Relaxed surfaces of TeS2 (C2)

Miller indices refer to the conventional cell with roughly a = 8.1 Å, b = 4.2 Å, c = 4.9 Å, beta = 90.1°. A slab's termination, or an adsorbate's site, needn't be the most stable one. Unless it was free, the lattice is the bulk crystal's, which may come from another functional.

A (100) slab (8 S and 4 Te atoms), relaxed in r2SCAN+D4:
12
Lattice="4.2168 0 0 0 4.9063 0 0 0 27.7893" pbc="T T F"
S 0.006 1.743 7.084
Te 2.706 4.891 7.871
S 0.039 3.144 8.619
S 2.147 1.751 11.133
Te 0.595 0.004 11.893
S 2.147 3.165 12.658
S 0.039 1.772 15.131
Te 2.703 0.027 15.896
S 0.039 3.186 16.656
S 2.148 1.793 19.17
Te 0.597 0.046 19.918
S 2.115 3.194 20.705

A (310) slab (14 S and 7 Te atoms), relaxed in r2SCAN+D4 with the first 9 atoms held:
21
Lattice="4.9063 0 0 0.0102 7.4843 0 0 0 29.2591" pbc="T T F"
Te 4.906 5.845 11.638
S 3.15 0.08 11.822
S 1.746 6.748 13.113
Te 4.896 1.924 13.892
S 3.15 3.643 14.076
S 1.736 2.827 15.367
Te 4.896 5.488 16.147
S 3.15 7.207 16.33
S 1.736 6.391 17.621
S 3.334 7.434 7.139
Te 0.175 5.781 7.39
S 1.908 6.966 8.593
Te 4.878 2.167 9.402
S 3.107 3.834 9.579
S 1.684 3.045 10.893
Te 4.896 1.669 18.365
S 3.136 3.368 18.45
S 1.711 2.678 19.777
Te 4.825 5.45 20.559
S 3.096 7.159 20.773
S 1.652 6.346 22.004

A (40-1) slab (36 S and 18 Te atoms), relaxed in r2SCAN+D4 with the first 24 atoms held:
54
Lattice="8.4336 0 0 2.1084 10.5875 0 0 0 31.04" pbc="T T F"
Te 4.808 3.04 12.739
Te 9.024 3.04 12.739
S 2.142 4.945 12.692
S 6.359 4.945 12.692
S 2.142 1.135 12.786
S 6.359 1.135 12.786
S 2.142 9.488 14.546
S 6.359 9.488 14.546
S 2.142 5.678 14.64
S 6.359 5.678 14.64
Te 4.808 7.583 14.593
Te 9.024 7.583 14.593
Te 2.699 1.538 16.447
Te 6.916 1.538 16.447
S 4.25 3.443 16.4
S 8.467 3.443 16.4
S 2.142 10.22 16.494
S 6.359 10.22 16.494
S 4.25 4.175 18.348
S 8.467 4.175 18.348
Te 2.699 6.08 18.301
Te 6.916 6.08 18.301
S 4.25 7.986 18.254
S 8.467 7.986 18.254
S 4.55 2.113 6.951
S 8.283 1.918 7.129
Te 6.31 0.533 7.156
Te 2.747 4.575 8.852
S 4.247 6.534 8.893
S 8.416 6.508 8.942
S 4.223 2.685 8.975
S 8.448 2.677 9.044
Te 6.908 4.598 9.038
S 2.134 0.407 10.839
S 6.321 0.424 10.838
S 4.217 7.183 10.863
S 8.482 7.212 10.898
Te 2.679 9.094 10.86
Te 6.905 9.092 10.892
S 6.355 1.912 20.127
Te 0.58 0.032 20.175
Te 4.793 0.022 20.155
S 2.133 1.934 20.194
S 4.222 8.697 20.204
S 8.452 8.713 20.2
Te 4.804 4.527 22.001
S 6.353 6.442 21.993
S 6.304 2.614 22.084
S 2.108 6.437 22.068
S 2.151 2.583 22.164
Te 9.078 4.539 22.2
S 6.185 7.197 23.909
Te 4.214 8.585 23.873
S 2.449 7.011 24.09
